Relaxed structures: amorphous SiO2/HfO2 with an oxide layer of 75% U and 25% Ac

Each slab has the added oxide between SiO2 below and HfO2 above. Learned potentials melted, quenched and relaxed it. DFT then relaxed only its middle, for up to 12 steps.

A slab (Ac2Hf24O117Si24U6), relaxed in r2SCAN:
173
Lattice="10.5 0 0 0 10.5 0 0 0 30" pbc="T T F"
O 4.976 3.59 5.082
O 7.311 4.863 5.134
O 5.118 6.359 5.143
O 6.064 8.851 5.195
O 5.819 0.955 5.284
O 8.28 0.032 5.415
O 8.697 2.614 5.388
O 0.345 1.408 5.461
O 3.318 1.573 5.561
Si 5.746 4.946 5.599
Si 4.845 2.131 5.834
O 3.46 8.271 5.798
Si 6.719 10.214 5.819
Si 8.514 4.124 5.946
O 9.864 5.05 5.892
Si 5.002 7.804 5.872
Si 9.296 1.217 5.965
Si 1.825 1.175 6.139
O 1.703 10.051 6.144
O 1.164 7.209 6.35
Si 2.095 8.552 6.624
Si 0.31 5.913 6.924
O 5.679 4.941 7.231
O 5.481 2.404 7.345
O 1.847 2.175 7.427
O 7.958 3.794 7.443
O 5.318 7.782 7.472
O 6.62 9.999 7.457
O 9.252 0.925 7.594
O 1.253 4.799 7.656
Si 6.4 3.652 7.915
O 9.771 6.56 7.949
O 2.117 8.838 8.223
Si 1.799 3.466 8.405
Si 5.643 9.071 8.406
O 8.858 8.914 8.623
O 4.357 10.012 8.724
Si 9.006 0.048 8.951
O 3.173 3.891 9.182
Si 9.387 7.488 9.18
Si 2.87 9.765 9.307
O 0.786 2.864 9.547
O 6.474 3.628 9.494
O 2.28 0.697 9.673
O 6.068 8.41 9.828
O 10.261 0.375 9.915
O 7.708 0.491 9.862
O 8.23 6.655 9.961
O 0.127 7.689 10.213
Si 0.955 1.419 10.311
O 3.459 6.219 10.444
O 2.851 8.877 10.636
Si 3.379 4.59 10.651
Si 6.309 3.67 11.082
Si 7.272 0.692 11.425
O 4.764 4.074 11.353
Si 3.124 7.493 11.376
Si 5.916 8.483 11.431
Si 8.063 6.247 11.51
O 2.139 4.341 11.625
O 6.681 2.191 11.655
O 7.284 4.846 11.691
Si 0.195 7.546 11.83
O 6.158 10.036 11.815
O 1.142 1.635 11.89
O 9.821 3.575 12.134
O 7.052 7.458 12.117
O 4.562 7.859 12.119
O 9.549 6.406 12.201
O 1.751 7.204 12.249
O 8.498 0.399 12.431
O 10.237 8.91 12.527
U 0.825 3.455 13.083
Si 9.279 9.87 13.412
O 8.171 8.883 14.223
O 2.251 3.785 14.325
O 10.021 0.065 14.623
O 7.997 6.033 14.555
U 6.649 7.398 14.639
O 5.481 8.954 14.795
O 5.54 2.95 14.895
O 10.13 3.105 14.86
O 5.172 6.163 14.933
O 0.344 6.048 15.238
O 2.959 0.105 15.816
Ac 3.04 5.416 16.005
O 2.833 7.785 16.185
O 7.977 1.655 16.374
U 6.424 2.952 16.474
U 9.427 6.09 16.465
U 4.009 9.334 16.48
O 7.897 7.403 16.619
Ac 8.989 9.787 16.57
Hf 9.769 2.745 16.676
O 8.162 4.236 16.767
O 5.367 0.897 17.257
O 5.089 4.309 17.273
O 0.285 4.45 17.312
O 10.404 7.798 17.271
O 5.266 8.086 17.28
O 0.061 1.044 17.364
O 6.705 2.728 18.795
O 9.415 2.758 19.037
O 9.388 6.1 19.036
O 4.095 9.68 19.014
O 1.45 6.179 19.095
O 4.153 6.177 19.101
O 6.657 6.165 19.1
O 1.42 9.641 19.087
O 6.69 9.674 19.055
O 9.408 9.688 19.12
O 4.195 2.631 19.205
O 1.436 2.7 19.168
U 5.454 0.908 19.256
Hf 0.275 7.905 19.32
Hf 0.324 0.915 19.365
Hf 0.31 4.447 19.419
Hf 5.446 4.514 19.361
Hf 5.519 7.839 19.358
Hf 8.169 2.722 20.592
Hf 2.835 6.191 20.637
Hf 8.096 6.158 20.599
Hf 2.796 9.62 20.635
Hf 8.123 9.657 20.634
Hf 2.801 2.708 20.674
O 6.996 0.993 20.757
O 6.977 4.363 20.782
O 6.997 7.93 20.827
O 1.802 0.903 20.884
O 1.736 4.456 20.933
O 1.719 7.913 20.895
O 9.524 0.964 21.047
O 9.511 7.899 21.021
O 4.278 7.952 21.034
O 4.335 0.845 21.059
O 4.264 4.439 21.063
O 9.509 4.422 21.076
O 3.137 2.675 22.747
O 8.388 2.671 22.746
O 3.14 6.168 22.742
O 8.387 6.173 22.742
O 3.137 9.684 22.739
O 8.386 9.683 22.738
O 0.413 2.673 22.945
O 5.663 2.67 22.936
O 0.41 6.17 22.939
O 5.661 6.166 22.942
O 0.41 9.675 22.935
O 5.66 9.67 22.939
Hf 4.544 0.92 23.228
Hf 9.794 0.923 23.23
Hf 4.545 4.417 23.233
Hf 9.796 4.42 23.233
Hf 4.55 7.918 23.229
Hf 9.797 7.923 23.226
Hf 1.881 2.672 24.333
Hf 7.128 2.668 24.328
Hf 1.882 6.17 24.324
Hf 7.133 6.167 24.327
Hf 1.881 9.675 24.323
Hf 7.133 9.672 24.324
O 3.171 0.923 24.701
O 8.419 0.92 24.703
O 3.172 4.422 24.705
O 8.42 4.422 24.702
O 0.735 7.923 24.747
O 3.174 7.924 24.695
O 8.425 7.924 24.695
O 0.728 0.92 24.757
O 5.977 0.92 24.753
O 0.732 4.424 24.759
O 5.98 4.416 24.758
O 5.986 7.918 24.754

A slab (Ac2Hf24O117Si24U6), relaxed in r2SCAN:
173
Lattice="10.5 0 0 0 10.5 0 0 0 31" pbc="T T F"
O 4.485 0.013 5.089
O 4.401 7.62 5.152
O 4.502 2.638 5.636
O 2.312 8.982 5.729
Si 3.951 9.093 5.688
O 3.802 5.15 5.831
Si 5.057 1.201 6.086
O 6.688 1.162 6.251
Si 4.222 6.594 6.432
O 2.048 3.235 6.463
Si 3.596 3.694 6.48
O 0.42 6.954 6.866
Si 1.615 8.083 6.938
O 8.996 0.065 7.138
O 10.227 4.294 7.089
O 5.656 6.439 7.175
O 4.698 9.013 7.152
O 2.917 7.122 7.347
O 8.428 6.353 7.364
Si 7.608 0.792 7.567
O 4.47 0.941 7.603
Si 0.862 3.185 7.564
Si 9.959 5.845 7.605
O 0.477 1.61 7.747
O 0.916 9.347 7.739
Si 10.395 0.1 8
O 4.059 3.789 8.027
Si 6.963 6.134 8.067
Si 5.059 10.08 8.3
O 8.03 2.126 8.439
O 6.933 4.547 8.358
O 6.671 10.283 8.466
O 1.39 3.783 8.99
O 10.24 5.938 9.154
Si 7.102 3.225 9.261
O 7.075 7.022 9.422
Si 4.056 3.019 9.474
O 10.062 0.077 9.564
O 5.627 2.664 9.682
O 3.222 1.619 9.82
O 4.49 9.822 9.75
O 3.348 4.059 10.533
O 1.239 7.643 10.497
Si 1.712 3.923 10.621
Si 0.113 6.471 10.597
O 8.152 9.178 10.622
Si 3.647 0.32 10.725
O 7.79 3.52 10.695
Si 7.775 7.617 10.767
Si 9.246 10.326 10.907
O 9.176 6.881 11.239
O 2.491 9.779 11.205
O 0.903 5.218 11.279
O 8.561 1.169 11.459
O 3.866 7.559 11.528
Si 2.359 8.186 11.545
O 1.291 2.877 11.805
O 4.572 0.871 11.918
O 6.619 7.523 11.873
Si 8.011 2.582 12.007
O 10.31 9.884 12.04
Si 5.157 7.227 12.491
O 5.166 5.645 12.826
O 6.705 2.198 12.886
O 9.112 3.451 12.868
O 1.737 7.696 13.016
Si 5.162 1.718 13.185
O 4.357 3.117 13.34
O 2.794 5.207 13.622
O 2.309 10.293 13.636
U 0.469 3.478 13.749
Si 4.35 4.663 13.829
O 5.112 8.209 13.801
O 9.005 8.727 14.012
O 10.372 1.471 14.062
U 0.026 9.928 14.095
Si 2.004 6.531 14.214
O 4.954 0.702 14.442
O 7.447 6.216 14.437
O 0.62 5.833 14.71
O 1.869 3.039 14.89
U 3.502 9.584 14.896
O 3.005 7.271 15.239
U 7.213 7.822 15.164
O 4.939 4.768 15.335
O 1.055 8.968 15.464
O 9.886 3.666 15.607
O 7.071 9.557 15.784
O 2.548 0.59 16.095
O 9.649 10.491 16.186
O 7.357 2.273 16.285
O 8.988 7.331 16.532
O 4.349 9.16 16.496
O 4.499 2.446 16.836
Hf 6.119 3.984 16.827
Hf 10.271 5.548 16.797
U 9.287 2.011 16.913
O 6.261 7.271 17.003
O 7.765 5.036 17.113
O 1.037 7.147 17.214
Hf 10.328 8.764 17.233
U 2.602 2.216 17.272
O 1.361 4.534 17.534
Ac 5.953 0.385 17.645
Ac 3.681 6.792 17.656
O 0.772 1.708 17.797
O 5.009 4.798 18.248
O 9.486 3.532 18.263
Hf 7.73 6.653 18.423
O 8.48 1.149 18.477
O 3.461 0.83 18.717
O 6.357 2.71 18.718
O 9.844 6.007 18.763
O 0.923 9.289 18.829
O 8.868 8.354 18.87
O 2.783 3.33 19.035
O 3.73 8.529 19.413
Hf 0.82 4.26 19.594
O 6.053 7.078 19.708
Hf 4.681 3.271 19.8
O 6.332 9.954 19.803
Hf 8.078 3.153 19.888
O 7.776 5.247 19.957
Hf 10.478 7.743 20.102
Hf 2.436 10.005 20.075
O 10.01 3.075 20.709
O 0.881 5.917 20.707
O 4.295 4.92 20.88
Hf 5.14 8.584 20.866
O 9.759 9.723 21.047
O 7.687 1.645 21.143
O 6.47 3.68 21.146
Hf 7.856 10.164 21.064
Hf 6.165 5.69 21.186
O 1.547 8.49 21.217
O 1.908 3.635 21.263
O 1.723 0.753 21.488
O 4.471 2.252 21.574
O 4.016 10.068 21.635
O 9.698 7.365 21.948
O 7.092 8.441 21.877
Hf 0.735 2.345 22.298
O 4.546 7.335 22.36
Hf 3.458 4.016 22.616
Hf 6.245 2.257 22.734
Hf 0.487 5.881 22.825
Hf 0.355 9.316 22.8
O 7.017 5.939 22.927
O 7.016 0.253 22.958
O 2.471 5.624 23.102
Hf 3.375 0.532 23.337
O 0.065 3.957 23.384
Hf 8.237 7.576 23.419
O 0.023 0.789 23.48
O 2.623 2.461 23.51
O 5.257 4.085 23.612
O 2.09 9.588 23.641
O 8.045 2.664 23.675
O 1.003 7.498 23.889
Hf 3.094 7.656 23.893
O 9.179 9.255 24.036
O 9.301 5.998 24.125
O 5.091 1.275 24.161
Hf 8.813 0.913 24.596
Hf 5.898 5.798 24.635
O 4.211 9.389 24.593
Hf 6.131 9.84 24.575
O 6.696 7.868 24.745
Hf 8.937 4.04 24.81
O 4.144 6.529 25.137
O 7.283 4.799 25.609
O 9.536 2.385 25.714
O 7.371 0.221 25.765

A slab (Ac2Hf24O117Si24U6), relaxed in r2SCAN:
173
Lattice="10.5 0 0 0 10.5 0 0 0 30" pbc="T T F"
O 0.985 2.749 5.076
O 1.237 5.369 5.202
O 4.037 5.784 5.274
O 2.121 0.061 5.45
O 2.299 7.861 5.427
O 10.129 0.573 5.45
O 9.185 4.072 5.658
Si 1.067 1.28 5.785
O 7.373 2.01 5.838
Si 0.334 4.105 5.773
O 6.572 4.59 5.761
Si 2.515 6.272 5.75
O 6.233 7.219 5.821
O 8.583 8.67 5.755
Si 5.492 5.781 6.087
Si 7.741 3.559 6.289
Si 1.964 9.177 6.325
O 6.373 9.893 6.295
Si 9.562 9.841 6.363
Si 7.108 8.425 6.454
Si 7.122 0.737 6.853
O 0.416 9.106 6.875
O 8.574 0.166 7.38
O 1.441 1.63 7.354
O 0.587 4.054 7.374
O 2.531 6.176 7.368
O 5.068 5.57 7.648
O 2.905 9.26 7.651
O 7.752 3.458 7.945
O 3.155 3.699 7.918
O 7.347 8.009 8.013
O 6.284 1.317 8.109
Si 1.657 3.068 8.09
Si 3.575 5.255 8.202
Si 6.977 2.512 9.019
Si 2.916 9.213 9.298
Si 7.96 8.271 9.483
O 1.478 2.683 9.647
O 3.226 5.587 9.716
O 8.62 9.724 9.703
O 9.105 7.186 9.756
O 2.309 0.102 9.879
O 5.902 3.315 9.931
O 2.022 7.983 9.879
O 4.404 8.917 9.918
O 8.08 1.829 9.986
O 0.677 5.818 10.436
Si 2.285 1.582 10.541
Si 2.128 6.492 10.501
O 6.819 8.17 10.589
Si 8.346 0.421 10.73
O 3.823 2.008 10.725
Si 9.791 6.444 11.003
Si 5.3 8.165 11.069
Si 4.993 2.99 11.254
O 5.086 6.584 11.251
O 8.822 5.231 11.45
O 7.025 0.044 11.618
O 9.648 0.527 11.665
O 1.512 1.627 11.967
O 4.318 4.242 11.999
O 2.663 6.412 12.039
Si 4.179 5.809 12.332
O 10.111 7.37 12.312
O 5.887 2.228 12.368
O 9.691 2.992 12.432
Si 10.485 1.604 12.512
O 5.007 8.807 12.559
Si 8.995 4.391 12.817
U 5.784 0.311 13.243
O 3.942 0.652 13.29
O 7.558 4.346 13.554
O 10.075 5.173 13.784
O 4.557 6.193 13.844
O 0.161 1.139 14.056
O 7.911 10.468 14.075
U 10.453 7.083 14.419
O 10.226 9.008 14.547
Hf 3.964 7.987 14.691
O 2.454 9.11 14.662
O 2.207 6.415 14.784
O 5.877 1.456 15.031
O 8.609 2.475 15.011
O 2.599 3.55 15.053
Ac 2.396 0.917 15.218
O 8.7 7.021 15.217
O 5.275 9.426 15.255
U 9.18 0.228 15.45
U 7.029 3.384 15.379
O 5.505 4.307 15.88
U 2.869 5.091 16.104
O 0.566 5.29 16.293
O 0.143 0.412 16.592
O 8.292 4.737 16.65
O 3.937 7.097 16.606
O 7.746 9.702 16.652
Hf 5.844 0.197 16.798
O 0.388 7.787 16.841
O 4.097 1.23 17.079
O 7.247 1.817 17.082
Si 9.846 4.67 17.134
Ac 7.479 7.343 17.386
O 10.289 3.178 17.53
O 3.236 3.901 17.664
O 5.485 8.976 18.123
O 9.68 5.731 18.462
O 2.31 9.033 18.538
O 2.317 6.343 18.7
O 5.573 6.3 18.728
U 0.603 7.737 18.698
Hf 4.057 7.664 18.684
O 9.227 8.479 18.795
O 5.768 0.849 18.894
O 9.206 0.78 18.907
O 2.144 1.393 18.949
Hf 4.091 2.242 18.872
Hf 7.49 2.026 19.061
Hf 0.256 2.151 19.168
O 6.005 3.411 19.191
O 8.852 3.238 19.855
O 0.768 3.821 20.175
O 3.796 3.797 20.268
Hf 5.612 5.065 20.266
Hf 2.3 10.273 20.277
Hf 9.384 5.029 20.383
Hf 2.309 5.088 20.359
O 3.996 8.944 20.385
O 0.568 8.985 20.41
Hf 9.103 9.906 20.37
Hf 5.737 9.965 20.374
O 7.369 8.891 20.459
O 3.991 1.014 20.734
O 7.528 5.798 20.708
O 7.46 0.935 20.833
O 0.504 6.324 20.781
O 3.99 6.312 20.804
O 0.478 0.942 20.858
O 2.239 5.058 22.459
O 5.748 5.063 22.455
O 9.245 5.062 22.462
O 2.241 10.306 22.458
O 5.75 10.31 22.455
O 9.251 10.309 22.451
O 5.746 2.334 22.648
O 9.245 2.337 22.649
O 5.753 7.586 22.646
O 2.244 2.33 22.657
O 2.254 7.583 22.654
O 9.256 7.584 22.654
Hf 0.492 1.216 22.941
Hf 3.996 1.219 22.943
Hf 7.498 1.218 22.936
Hf 0.502 6.467 22.948
Hf 4.003 6.47 22.941
Hf 7.502 6.47 22.942
Hf 2.244 3.802 24.043
Hf 5.747 3.804 24.037
Hf 9.245 3.803 24.043
Hf 2.254 9.052 24.043
Hf 5.755 9.052 24.038
Hf 9.255 9.055 24.038
O 0.496 5.091 24.419
O 3.995 5.094 24.409
O 7.494 5.095 24.415
O 0.497 10.341 24.412
O 3.999 10.343 24.411
O 7.507 10.343 24.406
O 0.491 2.65 24.469
O 3.998 2.654 24.468
O 7.494 2.653 24.465
O 0.507 7.899 24.475
O 4.009 7.902 24.469
O 7.502 7.902 24.467

A slab (Ac2Hf24O117Si24U6), relaxed in r2SCAN:
173
Lattice="10.5 0 0 0 10.5 0 0 0 30" pbc="T T F"
O 3.092 10.142 5.04
O 5.09 1.649 5.058
O 2.459 2.173 5.073
O 7.808 2.2 5.322
O 2.63 7.328 5.347
Si 3.602 1.123 5.543
O 10.441 2.784 5.637
O 6.095 4.151 5.584
O 2.141 4.635 5.731
O 9.418 0.23 5.801
Si 6.279 2.517 5.774
O 0.182 6.115 5.793
Si 3.26 8.761 5.89
Si 1.507 3.139 5.97
Si 9.194 1.832 6.099
Si 1.749 6.162 6.123
O 4.846 8.746 6.114
O 8.343 5.433 6.23
O 9.32 8.074 6.357
O 6.265 6.781 6.53
Si 6.777 5.261 6.574
Si 9.443 6.507 6.729
O 7.219 9.412 6.652
Si 8.832 9.543 6.753
Si 6.088 8.315 7.02
O 3.617 1.126 7.174
O 6.202 2.205 7.373
O 2.619 8.9 7.368
O 1.699 2.822 7.565
O 8.988 1.961 7.724
O 1.749 6.509 7.73
O 6.53 4.688 8.074
Si 3.077 2.262 8.201
O 4.138 3.494 8.301
O 9.324 9.931 8.252
O 9.465 6.393 8.36
Si 2.61 7.685 8.443
Si 5.746 3.326 8.451
O 5.972 8.357 8.653
O 3.969 6.852 8.756
Si 9.328 0.893 8.895
O 0.228 1.006 9.639
O 2.767 1.635 9.641
O 1.363 7.871 9.564
Si 10.421 6.97 9.68
Si 5.109 7.535 9.718
O 6.245 2.957 9.947
O 8.137 0.88 9.959
O 8.85 3.651 10.415
Si 1.386 1.706 10.49
O 0.22 5.604 10.485
O 5.906 6.377 10.466
O 0.983 3.238 10.703
O 9.56 7.857 10.793
O 4.446 8.576 10.784
Si 7.398 3.299 11.04
Si 10.249 4.195 11.1
O 6.504 10.022 11.384
Si 7.749 0.514 11.456
Si 4.986 9.713 11.83
O 4.118 0.546 11.872
O 1.58 0.957 11.9
Si 5.746 5.609 11.885
O 6.899 4.5 11.972
O 4.264 4.962 11.972
O 7.504 2.015 12.085
O 8.902 10.382 12.398
O 10.021 4.148 12.685
Si 2.922 1.137 12.832
O 3.202 2.734 12.892
U 9.543 8.349 12.894
O 6.028 6.649 13.059
Si 3.472 4.267 13.204
O 5.012 9.166 13.354
O 10.194 6.653 13.503
O 2.143 5.085 13.647
O 0.213 9.227 14.103
O 2.783 0.448 14.236
O 7.86 8.295 14.207
O 6.952 0.556 14.328
Hf 0.263 4.736 14.449
U 8.434 1.573 14.544
O 4.369 4.474 14.574
U 5.843 7.906 14.699
O 9.995 2.673 14.868
O 3.865 7.308 14.864
O 7.387 3.102 15.061
O 1.657 3.91 15.942
O 6.187 6.465 15.896
O 1.486 6.552 15.902
Ac 2.107 9.427 15.871
O 9.663 5.373 15.996
U 3.243 5.538 15.957
O 8.338 0.469 16.495
O 0.665 0.709 16.734
O 5.355 9.037 16.692
Ac 7.493 4.687 16.883
O 0.004 8.655 17.132
O 4.459 4.11 17.312
Hf 0.972 2.644 17.38
O 3.723 6.74 17.42
Hf 10.478 6.713 17.447
O 5.572 1.545 17.453
Hf 6.657 10.379 17.533
O 9.516 2.75 17.9
Hf 9.713 10.345 17.894
O 2.749 1.726 18.328
O 8.097 8.949 18.266
O 8.781 6.248 18.422
O 2.851 9.488 18.517
Hf 4.423 8.315 18.551
U 4.599 2.796 18.742
O 1.531 3.904 18.798
O 1.308 6.725 18.843
O 6.742 3.569 18.958
O 7.844 0.767 19.14
O 6.061 7.019 19.239
O 5.629 9.77 19.239
O 0.309 0.532 19.433
Hf 8.407 2.719 19.649
Hf 8.127 7.652 19.782
Hf 2.151 0.417 19.968
O 4.802 1.519 20.211
O 4.443 4.562 20.181
O 3.845 7.357 20.345
O 9.942 7.911 20.409
O 9.762 3.791 20.54
Hf 1.172 3.863 20.74
Hf 1.331 7.462 20.682
Hf 6.529 0.323 20.785
U 5.303 6.129 20.944
O 2.141 2.128 21.133
O 7.25 5.888 21.167
O 7.361 9.059 21.216
O 2.149 9.249 21.17
O 7.501 2.001 21.313
O 1.977 5.627 21.3
O 0.866 0.376 22.909
O 6.115 0.371 22.921
O 0.861 3.872 22.909
O 6.111 3.866 22.923
O 0.863 7.373 22.911
O 6.112 7.362 22.922
O 3.395 0.371 23.105
O 8.644 0.369 23.114
O 3.391 3.875 23.107
O 8.638 3.866 23.122
O 3.393 7.373 23.107
O 8.641 7.368 23.117
Hf 2.278 2.122 23.388
Hf 7.527 2.116 23.409
Hf 2.277 5.623 23.391
Hf 7.527 5.617 23.409
Hf 2.278 9.123 23.391
Hf 7.53 9.118 23.405
Hf 4.861 0.369 24.502
Hf 10.119 0.37 24.5
Hf 4.86 3.87 24.503
Hf 10.118 3.867 24.501
Hf 4.86 7.369 24.503
Hf 10.117 7.369 24.501
O 0.914 2.122 24.866
O 3.714 2.122 24.918
O 6.157 2.116 24.881
O 8.971 2.116 24.934
O 0.913 5.62 24.867
O 3.714 5.623 24.922
O 6.157 5.615 24.882
O 8.973 5.62 24.931
O 0.912 9.125 24.866
O 3.713 9.121 24.925
O 6.156 9.119 24.872
O 8.971 9.12 24.931

A slab (Ac2Hf24O117Si24U6), relaxed in r2SCAN:
173
Lattice="10.5 0 0 0 10.5 0 0 0 31" pbc="T T F"
O 4.387 8.602 5.449
O 2.157 7.042 5.589
O 7.006 9.18 5.614
O 1.742 9.541 5.667
O 4.971 0.527 5.859
O 9.665 8.575 5.876
Si 2.89 8.423 6.024
Si 5.517 9.542 6.165
O 5.868 2.868 6.303
O 2.182 4.626 6.328
O 10.315 5.756 6.268
O 10.125 0.453 6.396
O 7.888 6.806 6.372
Si 8.16 8.385 6.447
O 8.047 4.34 6.473
Si 0.329 9.527 6.486
O 3.144 2.26 6.612
Si 1.388 6 6.566
Si 4.702 1.822 6.77
O 0.4 2.81 6.787
Si 8.85 5.644 6.937
Si 1.938 3.24 7.091
Si 7.188 3.207 7.195
Si 9.874 1.693 7.368
O 8.286 2.009 7.351
O 3.113 8.473 7.641
O 5.635 9.435 7.779
O 8.072 8.752 8.042
O 0.643 9.047 8.024
O 1.496 6.551 8.098
O 4.987 1.571 8.363
O 8.966 5.626 8.561
Si 1.843 8.073 8.565
O 1.97 3.516 8.676
O 6.578 3.609 8.665
O 10.328 1.296 8.853
Si 6.776 9.222 8.906
Si 5.427 2.768 9.419
O 6.958 7.668 9.738
O 4.311 3.864 9.776
Si 8.206 6.473 9.807
Si 2.71 3.875 10.073
O 2.228 8.054 10.101
O 6.395 10.162 10.095
Si 9.905 1.735 10.396
O 8.404 1.169 10.53
O 2.275 5.354 10.542
O 9.531 7.188 10.506
O 5.942 2.096 10.808
O 7.546 5.447 10.833
Si 6.938 0.849 11.024
O 9.741 3.306 10.988
O 2.463 2.785 11.228
Si 2.503 6.839 11.173
O 0.401 0.963 11.366
O 3.945 6.969 11.809
Si 10.172 7.09 11.979
O 1.264 7.081 12.203
Ac 6.037 6.266 12.37
O 6.889 0.206 12.491
Si 9.722 3.978 12.494
O 9.713 5.625 12.617
Hf 1.587 1.811 12.708
O 9.651 8.486 12.707
O 5.188 3.913 13.214
O 0.503 3.322 13.263
O 8.449 3.51 13.467
O 0.822 0.094 13.789
Si 10.127 9.524 13.89
Si 7.083 0.093 14.068
O 3.189 1.829 14.087
O 8.7 10.318 14.41
O 6.503 1.443 14.73
O 6.353 9.296 14.689
U 4.877 2.962 14.766
O 5.307 6.884 14.789
O 7.881 6.906 14.775
Si 8.385 3.575 15.104
O 10.494 8.451 15.072
O 3.763 9.08 15.188
Si 5.161 8.399 15.379
O 6.884 4.177 15.504
O 9.493 4.701 15.597
O 4.286 4.715 15.894
U 9.344 6.901 15.921
O 8.871 2.331 16.028
Ac 2.556 0.262 16.157
O 1.587 3.755 16.419
Hf 6.05 5.877 16.428
O 0.073 0.23 16.494
O 4.316 2.274 16.493
U 8.799 0.242 16.98
O 5.574 8.002 16.972
O 0.101 6.283 17.226
O 7.823 6.295 17.427
O 9.014 8.537 17.462
U 0.15 3.954 17.554
O 7.041 0.045 17.664
Hf 3.544 3.955 17.701
O 4.092 10.413 17.941
O 1.941 8.07 18.043
O 5.304 5.043 18.135
O 2.138 2.255 18.341
O 9.018 4.096 18.296
O 2.197 5.178 18.493
O 9.495 1.347 18.57
Hf 5.403 9.348 18.654
Hf 8.701 7.225 19.113
O 4.116 3.354 19.646
U 1.763 7.144 19.563
O 10.244 6.021 19.785
O 7.447 8.618 19.797
O 0.369 3.489 19.916
Hf 6.011 4.194 19.912
O 3.939 8.312 19.867
O 0.018 8.553 19.924
O 7.249 2.73 19.974
O 7.242 5.939 20.08
Hf 9.107 2.215 20.382
U 2.24 2.334 20.362
O 5.609 10.337 20.531
O 0.671 1.021 20.812
O 3.286 0.823 21.118
O 1.836 6.169 21.184
O 8.74 0.51 21.313
Hf 3.957 9.455 21.502
Hf 0.109 9.717 21.53
Hf 7.275 9.681 21.489
Hf 0.091 4.902 21.575
O 5.801 4.614 21.802
O 1.995 8.893 21.936
O 1.895 3.423 22.024
O 9.312 3.356 22.052
O 9.024 5.987 22.135
Hf 7.116 6.115 22.094
O 5.731 8.307 22.152
O 8.955 8.629 22.15
O 0.317 4.684 23.735
O 3.817 4.684 23.736
O 7.319 4.681 23.735
O 0.325 9.935 23.731
O 3.824 9.93 23.731
O 7.319 9.933 23.734
O 0.318 2.158 23.929
O 3.82 2.156 23.922
O 7.316 2.156 23.927
O 0.314 7.407 23.93
O 3.818 7.405 23.932
O 7.322 7.403 23.924
Hf 2.069 3.274 24.215
Hf 5.567 3.275 24.217
Hf 9.066 3.273 24.217
Hf 2.067 8.521 24.214
Hf 5.571 8.521 24.216
Hf 9.068 8.523 24.215
Hf 0.32 0.686 25.315
Hf 3.821 0.686 25.313
Hf 7.317 0.688 25.317
Hf 0.313 5.936 25.32
Hf 3.815 5.935 25.322
Hf 7.318 5.937 25.319
O 2.072 1.832 25.738
O 5.566 1.836 25.745
O 9.066 1.836 25.744
O 2.066 4.64 25.691
O 5.565 4.643 25.692
O 9.066 4.643 25.69
O 2.062 7.082 25.744
O 5.571 7.084 25.743
O 9.064 7.088 25.75
O 2.072 9.89 25.686
O 5.572 9.893 25.688
O 9.072 9.896 25.683
